Relaxed point defects in Ac2Mo3O12 (C2/c)

Each is one defect in a periodic cell, named by the atoms that it adds and removes. Nearby atoms may have rearranged, and its site needn't be the most stable one. Unless it was free, the lattice is the bulk crystal's, which may come from another functional.

Tc in place of one Mo atom (Ac12Mo17O72Tc, charge -1, atomic moments summing to 1.8 μB), loosely relaxed in r2SCAN:
102
Lattice="0 12.255 0 3.8595 0 -11.6699 -11.6207 6.1275 -0.0051" pbc="T T T"
O 3.238 3.398 -11.268
O -0.64 9.511 -11.258
O -4.515 15.643 -11.262
O -1.434 6.698 -11.188
O -5.305 12.82 -11.194
O 2.45 12.817 -11.208
Mo 0.989 1.578 -10.816
Mo -2.893 7.712 -10.791
Mo -6.764 13.829 -10.804
Ac -6.79 7.648 -10.621
Ac 0.96 7.644 -10.593
Ac -2.925 13.766 -10.607
O -4.361 6.79 -10.496
O 3.384 6.786 -10.503
O -0.485 12.927 -10.507
O -1.431 3.658 -10.244
O -5.28 9.761 -10.214
O 2.464 9.765 -10.22
O 1.297 2.394 -9.296
O -2.596 8.522 -9.258
O -6.463 14.644 -9.277
O -7.345 5.602 -9.193
O 0.336 5.639 -9.161
O -3.478 11.747 -9.175
Mo -1.013 4.607 -8.767
Mo -4.836 10.733 -8.765
Mo -8.703 16.854 -8.767
O -2.362 5.633 -8.354
O -6.178 11.777 -8.383
O 1.582 11.777 -8.378
O -7.17 8.508 -8.287
O 0.563 8.552 -8.25
O -3.254 14.671 -8.255
O -0.566 3.644 -7.32
O -4.423 9.809 -7.276
O -8.286 15.913 -7.29
O -9.24 12.972 -7.119
O -1.51 12.959 -6.974
Ac 0.942 1.519 -6.909
Ac -2.955 7.646 -6.881
Ac -6.814 13.737 -6.878
O -5.446 7.054 -6.793
Mo 0.915 7.72 -6.737
Mo -2.961 13.902 -6.694
Mo -6.98 7.898 -6.646
O -8.955 9.251 -6.362
O -8.262 6.65 -6.314
O -0.547 6.714 -6.333
O -4.388 12.847 -6.291
O -1.344 9.508 -6.225
O -5.138 15.579 -6.241
O 1.314 8.862 -5.454
O -2.546 2.805 -5.434
O -3.377 5.565 -5.38
O -6.605 9.096 -5.351
O 0.52 11.666 -5.375
O -7.187 11.753 -5.373
Tc -8.502 10.461 -5.06
Mo -4.77 4.485 -4.96
Mo -0.934 10.657 -4.957
O 1.503 5.192 -4.886
Ac -0.809 4.646 -4.771
Ac -4.854 10.783 -4.759
Ac -8.706 16.852 -4.776
O -6.256 5.365 -4.668
O -2.386 11.582 -4.635
O 0.506 2.394 -4.399
O -3.353 8.616 -4.378
O -7.201 14.75 -4.38
O -4.447 3.709 -3.41
O -0.61 9.842 -3.428
O -8.452 9.863 -3.361
O -9.287 6.599 -3.31
O -1.564 6.639 -3.333
O -5.438 12.758 -3.27
Mo -10.638 7.633 -2.921
Mo -2.912 7.658 -2.919
Mo -6.786 13.8 -2.905
O -4.259 6.629 -2.518
O -0.359 12.722 -2.511
O -8.144 12.811 -2.471
O -1.289 3.739 -2.395
O -5.184 9.862 -2.386
O -9.048 15.975 -2.397
O -10.24 8.581 -1.436
O -2.476 8.604 -1.444
O -6.347 14.761 -1.439
O -7.282 5.459 -1.162
O -11.163 11.608 -1.175
O -3.403 11.581 -1.156
Ac -4.844 4.616 -1.08
Ac -8.729 10.728 -1.138
Ac -0.973 10.727 -1.069
Mo -1.004 4.554 -0.869
Mo -4.878 10.671 -0.858
Mo -8.748 16.792 -0.869
O -10.207 5.55 -0.48
O -2.471 5.566 -0.481
O -6.332 11.689 -0.474
O -3.251 2.74 -0.412
O -7.127 8.865 -0.391
O -11.001 14.987 -0.406

Tc in place of one Mo atom (Ac32Mo47O192Tc, charge +1), relaxed in r2SCAN:
272
Lattice="-11.6348 0 -11.6766 3.8595 -12.255 -11.6699 -3.8595 -12.255 11.6699" pbc="T T T"
O -7.398 -12.745 -20.813
Mo -8.738 -13.787 -20.424
O -8.304 -14.725 -18.95
O -5.365 -11.564 -18.655
Mo -6.836 -10.656 -18.368
O -8.319 -11.629 -17.96
O -9.104 -8.748 -17.911
O -6.501 -9.447 -17.125
O -3.37 -12.819 -17.038
Mo -4.826 -13.837 -16.644
Tc -8.697 -7.71 -16.623
Ac -8.731 -13.769 -16.432
O -6.299 -12.919 -16.358
O -10.085 -6.782 -16.283
O -7.235 -15.896 -16.056
O -8.375 -8.564 -15.18
O -4.522 -14.64 -15.11
O -1.571 -11.759 -14.981
O -9.324 -11.735 -15
Mo -6.801 -16.848 -14.586
Mo -2.917 -10.731 -14.585
O -8.147 -17.878 -14.186
O -4.267 -11.754 -14.185
O -8.157 -5.68 -14.217
O -9.085 -14.639 -14.077
O -5.233 -8.511 -14.088
O -10.214 -9.746 -13.154
O -10.237 -22.027 -13.119
O -6.366 -15.898 -13.117
O -2.49 -9.773 -13.12
O -11.167 -6.804 -12.85
O -11.176 -19.058 -12.83
O -7.306 -12.925 -12.841
O 0.444 -12.931 -12.823
Ac -8.737 -19.894 -12.745
Ac -4.866 -13.77 -12.741
Ac -8.744 -7.618 -12.662
Mo -8.774 -13.838 -12.542
Mo -1.024 -13.848 -12.53
Mo -4.906 -7.717 -12.548
O -10.227 -12.811 -12.15
O -6.352 -18.948 -12.132
O -11.014 -15.628 -12.091
O -3.265 -15.629 -12.069
O -2.474 -12.82 -12.134
O -7.146 -9.493 -12.078
O -6.354 -6.688 -12.141
O -11.007 -3.374 -12.073
O -8.392 -15.002 -11.279
O -0.64 -15.009 -11.265
O -4.52 -8.879 -11.286
O -8.383 -2.759 -11.272
O -9.18 -17.813 -11.205
O -5.308 -11.682 -11.207
O 2.443 -11.689 -11.193
O -9.172 -5.561 -11.198
Mo -10.628 -16.784 -10.824
Mo -2.882 -16.792 -10.805
Mo -6.758 -10.659 -10.811
Mo 0.996 -10.663 -10.794
Mo -10.627 -4.529 -10.803
Ac -10.658 -22.999 -10.609
Ac -6.788 -16.867 -10.599
Ac -10.664 -10.748 -10.597
Ac -2.915 -10.743 -10.605
Ac -6.777 -4.607 -10.583
O -4.352 -17.704 -10.504
O -8.226 -11.574 -10.513
O -0.473 -11.576 -10.49
O -4.346 -5.462 -10.505
O -9.173 -20.86 -10.206
O -5.294 -14.736 -10.219
O -9.167 -8.602 -10.22
O -1.405 -8.611 -10.202
O -6.443 -22.118 -9.274
O -10.313 -15.97 -9.29
O -2.57 -15.988 -9.272
O -6.449 -9.859 -9.277
O 1.308 -9.866 -9.252
O -10.322 -3.724 -9.271
O -11.26 -12.754 -9.16
O -3.514 -12.751 -9.154
O -7.382 -6.63 -9.154
O -7.398 -18.876 -9.142
Mo -4.86 -13.784 -8.751
Mo -8.735 -19.914 -8.74
Mo -8.728 -7.655 -8.743
Mo -0.959 -7.662 -8.739
O -2.326 -18.882 -8.351
O -6.207 -12.755 -8.352
O -10.085 -18.892 -8.311
O 1.541 -12.764 -8.345
O -10.074 -6.625 -8.348
O -2.3 -6.633 -8.326
O -11.025 -22.107 -8.223
O -7.149 -15.994 -8.226
O 0.611 -15.985 -8.229
O -11.012 -9.861 -8.237
O -3.272 -9.863 -8.231
O -7.135 -3.732 -8.227
O -8.288 -20.87 -7.275
O -12.17 -14.733 -7.291
O -4.424 -14.736 -7.283
O -8.296 -8.607 -7.278
O -0.526 -8.618 -7.263
O -4.412 -2.487 -7.282
O -5.361 -17.709 -6.992
Ac -10.642 -16.811 -6.956
O -9.241 -11.58 -6.996
O -1.501 -11.594 -7.008
O -13.103 -5.444 -7
O -5.354 -5.447 -6.991
Ac -6.771 -23.005 -6.916
O -13.08 -17.696 -6.942
Ac -2.919 -16.868 -6.909
Ac 0.901 -10.791 -6.924
Ac -6.81 -10.745 -6.907
Ac -10.666 -4.611 -6.902
Ac -2.915 -4.612 -6.903
Mo -6.828 -16.795 -6.694
Mo 0.921 -16.787 -6.695
Mo -10.707 -10.661 -6.701
Mo -2.972 -10.676 -6.706
Mo -6.827 -4.537 -6.692
O -8.287 -17.817 -6.292
O -0.529 -17.812 -6.298
O -12.157 -11.688 -6.305
O -4.417 -11.695 -6.306
O -8.277 -5.562 -6.299
O -0.487 -5.584 -6.257
O -5.186 -21.133 -6.231
O -9.066 -14.998 -6.238
O -1.32 -15.006 -6.235
O -12.939 -8.878 -6.239
O -5.199 -8.886 -6.237
O -9.066 -2.746 -6.236
O -2.566 -21.755 -5.43
O -3.346 -18.95 -5.366
O -6.45 -15.632 -5.429
O 1.302 -15.621 -5.431
O -7.234 -12.82 -5.359
O 0.509 -12.814 -5.366
O -10.322 -9.502 -5.435
O -2.582 -9.52 -5.432
O -11.105 -6.691 -5.369
O -3.362 -6.706 -5.372
O -6.446 -3.375 -5.428
O -11.179 -18.976 -5.342
Mo -4.788 -19.977 -4.966
Mo -8.684 -13.842 -4.964
Mo -0.94 -13.848 -4.968
Mo -12.556 -7.716 -4.974
Mo -4.825 -7.722 -4.972
Ac -8.639 -19.912 -4.769
Ac -0.959 -19.892 -4.757
Ac -12.592 -13.758 -4.758
Ac -4.845 -13.776 -4.755
Ac -1.043 -7.669 -4.766
Ac -8.724 -7.643 -4.753
Ac -4.84 -1.518 -4.756
O -6.259 -19.058 -4.663
O 1.472 -19.055 -4.667
O -10.154 -12.932 -4.666
O -2.407 -12.932 -4.673
O -6.288 -6.806 -4.67
O -7.212 -22.029 -4.386
O -11.113 -15.932 -4.401
O -3.342 -15.901 -4.383
O -7.221 -9.776 -4.383
O 0.57 -9.733 -4.408
O -3.338 -3.654 -4.386
O -4.486 -20.781 -3.433
O -9.343 -17.906 -3.368
O -8.379 -14.656 -3.437
O -0.627 -14.646 -3.434
O -12.245 -8.519 -3.439
O -4.497 -8.523 -3.442
O -0.621 -2.395 -3.435
O -1.56 -17.88 -3.312
O -13.183 -11.752 -3.316
O -5.438 -11.757 -3.317
O -9.314 -5.623 -3.317
O -1.559 -5.641 -3.325
Mo -10.679 -16.875 -2.93
Mo -2.907 -16.851 -2.914
Mo -6.786 -10.728 -2.915
Mo 0.964 -10.707 -2.93
Mo -2.904 -4.604 -2.917
O -4.252 -17.883 -2.511
O -8.131 -11.76 -2.513
O -0.387 -11.726 -2.53
O -4.251 -5.633 -2.518
O -1.32 -20.776 -2.389
O -12.938 -14.658 -2.4
O -5.199 -14.654 -2.393
O -9.072 -8.521 -2.392
O -1.312 -8.528 -2.407
O -5.191 -2.397 -2.394
O -10.233 -15.932 -1.467
O -2.471 -3.653 -1.451
O -2.474 -15.898 -1.446
O -6.35 -9.775 -1.448
O -7.298 -19.062 -1.187
O -11.161 -12.941 -1.167
O -3.419 -12.935 -1.161
O -7.291 -6.804 -1.161
Ac -4.848 -19.897 -1.068
Ac -8.726 -13.772 -1.072
Ac -0.981 -13.758 -1.075
Ac -4.857 -7.642 -1.067
Ac -0.981 -1.514 -1.072
Mo -1.009 -19.973 -0.856
Mo -12.63 -13.853 -0.866
Mo -4.888 -13.849 -0.86
Mo -8.76 -7.717 -0.859
Mo -1.005 -7.718 -0.872
O -2.462 -18.949 -0.459
O -14.081 -12.826 -0.47
O -6.34 -12.827 -0.463
O -2.451 -6.696 -0.472
O -3.249 -21.758 -0.388
O -7.126 -15.64 -0.399
O -11.001 -9.502 -0.4
O -3.243 -9.496 -0.403
O -0.628 -21.136 0.411
O -4.506 -15.012 0.405
O -8.376 -8.881 0.404
O -0.614 -8.876 0.391
O -5.288 -17.827 0.472
O -9.163 -11.692 0.465
O -1.413 -11.684 0.464
O -5.289 -5.561 0.468
Mo -6.739 -16.8 0.866
Mo -10.613 -10.666 0.861
Mo -2.867 -10.66 0.862
Ac -2.902 -16.868 1.067
Ac -6.772 -10.742 1.074
Ac -2.9 -4.614 1.076
O -0.459 -17.696 1.169
O -12.083 -11.58 1.161
O -4.335 -11.574 1.159
O -0.456 -5.45 1.163
O -9.14 -14.741 1.448
O -1.405 -14.733 1.447
O -5.274 -8.609 1.451
O -1.392 -2.482 1.455
O -6.427 -15.999 2.402
O -2.552 -9.858 2.394
O -3.473 -18.887 2.532
O -7.36 -12.761 2.517
O -3.493 -6.628 2.517
Mo -8.704 -13.791 2.918
Mo -0.976 -13.78 2.915
Mo -4.839 -7.658 2.919
O -10.052 -12.763 3.316
O -2.321 -12.752 3.314
O -3.238 -16.003 3.443
O -7.124 -9.864 3.443
O -4.405 -8.607 4.389
O -5.34 -11.579 4.675
Ac -2.909 -10.736 4.761
Mo -2.927 -16.782 4.986
Mo -6.806 -10.664 4.976
O -5.168 -15.019 5.434
O -8.258 -11.691 5.373
O -2.56 -15.62 6.252
O -3.342 -12.821 6.305
Mo -4.789 -13.851 6.699
O -6.259 -12.941 6.995
O -3.327 -9.772 7.288
Mo -2.896 -10.722 8.758
O -4.242 -11.752 9.158

Tc in place of one Mo atom (Ac32Mo47O192Tc, atomic moments summing to 0.9 μB), relaxed in r2SCAN:
272
Lattice="-11.6348 0 -11.6766 3.8595 -12.255 -11.6699 -3.8595 -12.255 11.6699" pbc="T T T"
O -7.397 -12.753 -20.828
O -8.307 -14.731 -18.957
O -5.365 -11.583 -18.667
Mo -6.842 -10.674 -18.38
O -8.305 -11.677 -17.975
O -9.108 -8.761 -18.017
O -6.49 -9.506 -17.115
O -3.371 -12.823 -17.04
Tc -8.692 -7.729 -16.668
Mo -4.823 -13.847 -16.645
Ac -8.734 -13.773 -16.436
O -6.294 -12.932 -16.352
O -7.232 -15.901 -16.059
O -4.516 -14.648 -15.11
O -8.364 -8.469 -15.113
O -9.308 -11.759 -14.986
O -1.578 -11.757 -14.991
Mo -6.798 -16.852 -14.59
Mo -10.656 -10.728 -14.599
Mo -2.925 -10.728 -14.589
O -8.144 -17.882 -14.188
O -4.272 -11.756 -14.187
O -8.151 -5.607 -14.179
O -9.081 -14.651 -14.072
O -5.213 -8.523 -14.071
O -10.236 -22.026 -13.126
O -6.363 -15.901 -13.122
O -10.226 -9.767 -13.136
O -2.491 -9.774 -13.122
O -11.176 -19.057 -12.837
O -7.301 -12.934 -12.834
O 0.444 -12.932 -12.833
O -11.178 -6.803 -12.836
Ac -8.738 -19.895 -12.744
Ac -4.865 -13.77 -12.74
Ac -8.738 -7.627 -12.746
Mo -8.771 -13.847 -12.538
Mo -1.025 -13.846 -12.536
Mo -4.9 -7.718 -12.539
O -6.348 -18.948 -12.14
O -11.01 -15.63 -12.071
O -3.263 -15.631 -12.072
O -10.221 -12.821 -12.142
O -2.476 -12.821 -12.139
O -7.139 -9.498 -12.075
O -6.348 -6.69 -12.141
O -11.01 -3.373 -12.074
O -8.389 -15.009 -11.272
O -0.642 -15.007 -11.269
O -4.516 -8.879 -11.273
O -8.388 -2.751 -11.273
O -9.177 -17.817 -11.203
O -5.303 -11.686 -11.207
O 2.443 -11.688 -11.203
O -9.177 -5.557 -11.204
Mo -10.629 -16.793 -10.805
Mo -2.881 -16.793 -10.806
Mo -6.754 -10.66 -10.811
Mo 0.992 -10.663 -10.809
Mo -10.629 -4.533 -10.807
Ac -10.661 -22.995 -10.613
Ac -6.788 -16.87 -10.6
Ac -10.658 -10.741 -10.604
Ac -2.915 -10.74 -10.601
Ac -6.785 -4.61 -10.603
O -4.35 -17.706 -10.508
O -8.222 -11.576 -10.512
O -0.477 -11.576 -10.51
O -4.349 -5.451 -10.509
O -9.164 -20.865 -10.223
O -5.288 -14.737 -10.223
O -9.163 -8.607 -10.225
O -1.414 -8.606 -10.223
O -6.443 -22.116 -9.275
O -10.318 -15.991 -9.271
O -2.57 -15.99 -9.273
O -6.444 -9.859 -9.276
O 1.302 -9.859 -9.276
O -10.319 -3.729 -9.274
O -7.382 -18.887 -9.154
O -11.254 -12.755 -9.159
O -3.506 -12.755 -9.159
O -7.381 -6.627 -9.16
Mo -8.729 -19.917 -8.754
Mo -4.853 -13.785 -8.756
Mo 2.891 -13.783 -8.751
Mo -8.727 -7.657 -8.756
Mo -0.979 -7.656 -8.753
O -2.326 -18.882 -8.351
O -6.199 -12.754 -8.355
O -10.073 -6.627 -8.354
O -2.324 -6.625 -8.351
O -10.074 -18.888 -8.349
O 1.546 -12.751 -8.349
O -11.011 -22.123 -8.241
O -7.137 -15.99 -8.235
O 0.61 -15.988 -8.234
O -11.01 -9.86 -8.239
O -3.262 -9.861 -8.236
O -7.136 -3.733 -8.236
O -8.297 -20.873 -7.286
O -12.165 -14.736 -7.287
O -4.418 -14.735 -7.287
O -8.291 -8.608 -7.288
O -0.549 -8.61 -7.285
O -4.417 -2.482 -7.287
O -13.102 -17.693 -6.971
O -5.357 -17.705 -6.998
O -9.231 -11.575 -7
O -1.478 -11.575 -7.001
O -13.105 -5.449 -7.004
O -5.356 -5.45 -7
Ac -6.784 -22.998 -6.911
Ac -10.669 -16.872 -6.901
Ac -2.92 -16.867 -6.906
Ac -6.793 -10.741 -6.909
Ac 0.957 -10.731 -6.911
Ac -10.667 -4.615 -6.909
Ac -2.918 -4.615 -6.902
Mo -6.828 -16.793 -6.7
Mo 0.92 -16.791 -6.699
Mo -10.7 -10.661 -6.705
Mo -2.949 -10.665 -6.703
Mo -6.826 -4.537 -6.703
O -8.278 -17.819 -6.304
O -0.531 -17.815 -6.302
O -12.151 -11.686 -6.307
O -4.401 -11.689 -6.306
O -8.277 -5.561 -6.306
O -0.525 -5.562 -6.29
O -5.192 -21.135 -6.238
O -9.064 -15.009 -6.239
O -1.316 -15.005 -6.238
O -12.939 -8.879 -6.241
O -5.189 -8.882 -6.238
O -9.065 -2.753 -6.24
O -2.571 -21.756 -5.435
O -11.088 -18.983 -5.384
O -3.359 -18.948 -5.368
O -6.444 -15.631 -5.435
O 1.303 -15.629 -5.434
O -7.231 -12.822 -5.372
O 0.519 -12.817 -5.369
O -10.318 -9.5 -5.438
O -2.568 -9.506 -5.434
O -11.106 -6.693 -5.372
O -3.358 -6.695 -5.369
O -6.445 -3.375 -5.436
Mo -4.81 -19.973 -4.972
Mo -8.682 -13.847 -4.974
Mo -0.932 -13.843 -4.973
Mo -12.557 -7.717 -4.975
Mo -4.808 -7.72 -4.972
Ac -8.721 -19.902 -4.766
Ac -0.97 -19.895 -4.764
Ac -12.591 -13.766 -4.77
Ac -4.842 -13.768 -4.767
Ac -8.715 -7.641 -4.768
Ac -0.968 -7.646 -4.761
Ac -4.839 -1.516 -4.767
O -6.28 -19.062 -4.674
O 1.468 -19.059 -4.671
O -10.151 -12.932 -4.678
O -2.401 -12.93 -4.675
O -6.278 -6.806 -4.675
O 1.46 -6.855 -4.647
O -7.222 -22.034 -4.389
O -11.096 -15.897 -4.392
O -3.342 -15.899 -4.386
O -7.218 -9.774 -4.388
O 0.558 -9.781 -4.4
O -3.343 -3.647 -4.385
O -4.501 -20.777 -3.438
O -8.372 -14.649 -3.44
O -0.623 -14.644 -3.438
O -12.246 -8.519 -3.441
O -4.498 -8.523 -3.438
O -0.63 -2.391 -3.434
O -9.323 -17.885 -3.331
O -1.562 -17.88 -3.319
O -13.184 -11.751 -3.325
O -5.436 -11.755 -3.322
O -9.311 -5.627 -3.322
O -1.564 -5.629 -3.318
Mo -10.66 -16.845 -2.921
Mo -2.909 -16.85 -2.917
Mo -6.783 -10.725 -2.92
Mo -2.909 -4.599 -2.917
O -4.256 -17.879 -2.516
O -8.13 -11.754 -2.518
O -0.372 -11.751 -2.518
O -4.256 -5.627 -2.515
O -1.32 -20.774 -2.398
O -12.941 -14.646 -2.402
O -5.192 -14.648 -2.4
O -9.067 -8.52 -2.401
O -1.315 -8.528 -2.398
O -5.194 -2.394 -2.4
O -10.217 -15.897 -1.452
O -6.348 -9.774 -1.451
O -2.473 -15.899 -1.449
O -2.475 -3.647 -1.448
O -7.29 -19.061 -1.171
O -11.16 -12.93 -1.167
O -3.412 -12.932 -1.163
O -7.288 -6.804 -1.166
Ac -4.85 -19.894 -1.073
Ac -8.722 -13.768 -1.074
Ac -0.974 -13.769 -1.07
Ac -4.851 -7.642 -1.073
Ac -0.977 -1.513 -1.071
Mo -1.01 -19.97 -0.864
Mo -12.629 -13.844 -0.869
Mo -4.881 -13.846 -0.866
Mo -8.757 -7.718 -0.868
Mo -1.009 -7.721 -0.865
O -2.462 -18.946 -0.467
O -14.082 -12.82 -0.473
O -6.333 -12.821 -0.47
O -2.461 -6.697 -0.468
O -3.25 -21.757 -0.405
O -7.121 -15.63 -0.402
O -10.996 -9.501 -0.404
O -3.247 -9.503 -0.401
O -0.629 -21.134 0.401
O -4.5 -15.007 0.4
O -8.374 -8.88 0.397
O -0.625 -8.883 0.4
O -5.289 -17.817 0.466
O -9.162 -11.688 0.465
O -1.413 -11.689 0.468
O -5.289 -5.562 0.466
Mo -6.74 -16.792 0.864
Mo -10.613 -10.664 0.861
Mo -2.865 -10.665 0.865
Ac -2.9 -16.868 1.073
Ac -6.772 -10.741 1.069
Ac -2.901 -4.614 1.069
O -0.463 -17.706 1.168
O -12.083 -11.577 1.159
O -4.334 -11.579 1.162
O -0.463 -5.447 1.166
O -9.145 -14.736 1.446
O -5.274 -8.609 1.448
O -1.401 -14.736 1.453
O -1.403 -2.479 1.451
O -6.428 -15.991 2.398
O -2.555 -9.861 2.398
O -3.491 -18.882 2.517
O -7.363 -12.756 2.512
O -3.493 -6.628 2.515
Mo -8.71 -13.786 2.914
Mo -0.965 -13.785 2.921
Mo -4.839 -7.657 2.917
O -10.057 -12.757 3.315
O -2.311 -12.755 3.322
O -3.245 -15.995 3.442
O -7.123 -9.86 3.435
O -4.404 -8.608 4.385
O -5.344 -11.576 4.672
Ac -2.906 -10.74 4.765
Mo -2.939 -16.783 4.985
Mo -6.812 -10.662 4.969
O -5.181 -15.004 5.433
O -8.262 -11.689 5.366
O -2.57 -15.613 6.248
O -3.346 -12.815 6.304
Mo -4.794 -13.845 6.7
O -6.263 -12.931 6.996
O -3.331 -9.771 7.284
Mo -2.897 -10.722 8.752
O -4.243 -11.752 9.156

Tc in place of one Mo atom (Ac12Mo17O72Tc, charge +1), loosely relaxed in HSE06:
102
Lattice="0 12.255 0 3.8595 0 -11.6699 -11.6207 6.1275 -0.0051" pbc="T T T"
O 3.256 3.366 -11.315
O -0.637 9.488 -11.324
O -4.503 15.616 -11.318
O -1.447 6.701 -11.218
O -5.318 12.839 -11.208
O 2.427 12.834 -11.218
Mo 0.993 1.594 -10.799
Mo -2.884 7.716 -10.811
Mo -6.758 13.865 -10.816
Ac -6.787 7.63 -10.621
Ac 0.951 7.635 -10.619
Ac -2.911 13.769 -10.603
O -4.343 6.819 -10.515
O 3.409 6.838 -10.512
O -0.467 12.952 -10.508
O -1.429 3.647 -10.187
O -5.328 9.794 -10.189
O 2.437 9.785 -10.21
O 1.319 2.355 -9.261
O -2.562 8.482 -9.28
O -6.441 14.647 -9.289
O -7.416 5.632 -9.183
O 0.364 5.606 -9.181
O -3.554 11.75 -9.176
Mo 2.887 10.726 -8.762
Mo -0.954 4.585 -8.743
Mo -4.866 10.724 -8.732
O -2.273 5.605 -8.301
O -6.191 11.736 -8.276
O 1.553 11.733 -8.33
O -7.143 8.483 -8.232
O 0.614 8.468 -8.235
O -3.299 14.599 -8.224
O -0.498 3.637 -7.289
O -4.386 9.771 -7.296
O -8.27 15.917 -7.314
O -5.345 6.829 -6.977
O -1.505 12.927 -7.009
Ac 0.908 1.456 -6.924
Ac -2.89 7.632 -6.91
O -9.209 12.964 -6.944
Ac -6.767 13.827 -6.949
Mo -6.815 7.72 -6.706
Mo 0.937 7.73 -6.692
Mo -2.967 13.823 -6.704
O -0.465 6.68 -6.254
O -8.283 6.755 -6.289
O -4.405 12.817 -6.283
O -1.311 9.476 -6.203
O -9.091 9.619 -6.205
O -5.205 15.638 -6.205
O -2.576 2.737 -5.467
O -6.474 8.935 -5.495
O 1.308 8.91 -5.463
O -3.37 5.552 -5.379
O -7.325 11.646 -5.358
O 0.505 11.679 -5.385
Mo -4.822 4.556 -4.971
Mo -0.92 10.647 -4.971
Tc -8.683 10.669 -4.952
Ac -1.05 4.581 -4.781
Ac -4.77 10.712 -4.769
Ac -8.719 16.88 -4.771
O -6.284 5.453 -4.686
O -2.382 11.545 -4.678
O -10.058 11.584 -4.628
O 0.547 2.511 -4.392
O -3.351 8.592 -4.367
O -7.26 14.703 -4.382
O -8.35 9.85 -3.514
O -4.504 3.781 -3.447
O -1.57 6.619 -3.352
O -9.336 6.651 -3.36
O -0.595 9.893 -3.438
O -5.491 12.737 -3.401
Mo 0.966 1.549 -2.931
Mo -2.892 7.642 -2.919
Mo -6.801 13.76 -2.935
O -4.218 6.627 -2.487
O -8.116 12.713 -2.513
O -0.362 12.793 -2.497
O -1.316 3.758 -2.409
O -5.227 9.897 -2.414
O -9.067 16.022 -2.41
O -10.174 8.626 -1.503
O -2.44 8.592 -1.478
O -6.329 14.696 -1.491
O -7.292 5.429 -1.167
O -11.161 11.563 -1.17
O -3.435 11.554 -1.18
Ac -4.849 4.614 -1.061
Ac -0.979 10.755 -1.072
Ac -8.728 10.767 -0.974
Mo -1.001 4.534 -0.877
Mo -4.894 10.66 -0.88
Mo -8.754 16.79 -0.878
O -2.436 5.544 -0.463
O -10.194 5.551 -0.471
O -6.326 11.68 -0.454
O -3.256 2.766 -0.36
O -7.144 8.893 -0.37
O -11.007 15.02 -0.389

Tc in place of one Mo atom (Ac12Mo17O72Tc, atomic moments summing to 0.9 μB), relaxed in HSE06:
102
Lattice="0 12.255 0 3.8595 0 -11.6699 -11.6207 6.1275 -0.0051" pbc="T T T"
O 3.246 3.364 -11.307
O -0.631 9.491 -11.309
O -4.508 15.615 -11.306
O -1.448 6.708 -11.217
O -5.323 12.836 -11.209
O 2.428 12.831 -11.217
Mo 0.992 1.591 -10.807
Mo -2.884 7.724 -10.805
Mo -6.759 13.851 -10.8
Ac -6.787 7.637 -10.619
Ac 0.954 7.635 -10.612
Ac -2.917 13.763 -10.61
O -4.344 6.826 -10.514
O 3.4 6.827 -10.507
O -0.47 12.95 -10.519
O -1.441 3.651 -10.205
O -5.319 9.783 -10.202
O 2.431 9.784 -10.199
O 1.31 2.359 -9.276
O -2.561 8.489 -9.273
O -6.443 14.616 -9.267
O -7.406 5.619 -9.185
O 0.347 5.608 -9.194
O -3.535 11.741 -9.186
Mo -0.978 4.593 -8.757
Mo -4.857 10.719 -8.751
Mo 2.892 10.724 -8.75
O -2.297 5.618 -8.324
O -6.179 11.738 -8.314
O 1.569 11.744 -8.317
O -7.142 8.472 -8.242
O 0.607 8.47 -8.233
O -3.274 14.606 -8.236
O -0.523 3.648 -7.31
O -4.399 9.77 -7.306
O -8.27 15.907 -7.308
O -5.351 6.816 -6.99
O -1.479 12.948 -7.008
O -9.232 12.964 -6.961
Ac 0.964 1.516 -6.902
Ac -2.909 7.635 -6.9
Ac -6.786 13.758 -6.889
Mo -6.82 7.705 -6.712
Mo 0.922 7.725 -6.69
Mo -2.946 13.834 -6.709
O -8.271 6.714 -6.295
O -0.507 6.699 -6.28
O -9.099 9.607 -6.301
O -4.383 12.821 -6.294
O -1.323 9.486 -6.206
O -5.201 15.62 -6.199
O -2.555 2.747 -5.474
O -6.465 8.886 -5.481
O 1.296 8.909 -5.461
O -3.373 5.547 -5.382
O -7.233 11.646 -5.388
O 0.498 11.685 -5.381
Mo -4.813 4.541 -4.97
Tc -8.68 10.654 -4.987
Mo -0.933 10.661 -4.973
Ac -0.969 4.604 -4.772
Ac -4.851 10.733 -4.777
Ac -8.723 16.874 -4.778
O -6.277 5.437 -4.686
O 1.465 5.383 -4.65
O -2.396 11.553 -4.687
O 0.534 2.465 -4.382
O -3.366 8.595 -4.368
O -7.247 14.735 -4.368
O -4.495 3.775 -3.438
O -1.584 6.63 -3.352
O -8.342 9.946 -3.437
O -0.613 9.903 -3.437
O -5.472 12.764 -3.364
O -9.32 6.632 -3.346
Mo -10.643 7.656 -2.928
Mo -2.906 7.652 -2.92
Mo -6.784 13.794 -2.919
O -4.231 6.636 -2.486
O -8.109 12.788 -2.473
O -0.35 12.771 -2.485
O -1.317 3.759 -2.402
O -5.208 9.892 -2.403
O -9.072 16.02 -2.403
O -10.185 8.606 -1.485
O -2.446 8.597 -1.474
O -6.313 14.731 -1.47
O -7.293 5.427 -1.158
O -11.167 11.562 -1.163
O -3.421 11.555 -1.17
Ac -4.845 4.619 -1.062
Ac -0.975 10.744 -1.066
Ac -8.721 10.759 -1.065
Mo -1.005 4.532 -0.872
Mo -4.882 10.66 -0.873
Mo -8.754 16.787 -0.871
O -10.191 5.547 -0.462
O -2.442 5.546 -0.462
O -6.316 11.678 -0.459
O -3.254 2.762 -0.372
O -7.135 8.896 -0.367
O -11.007 15.021 -0.365
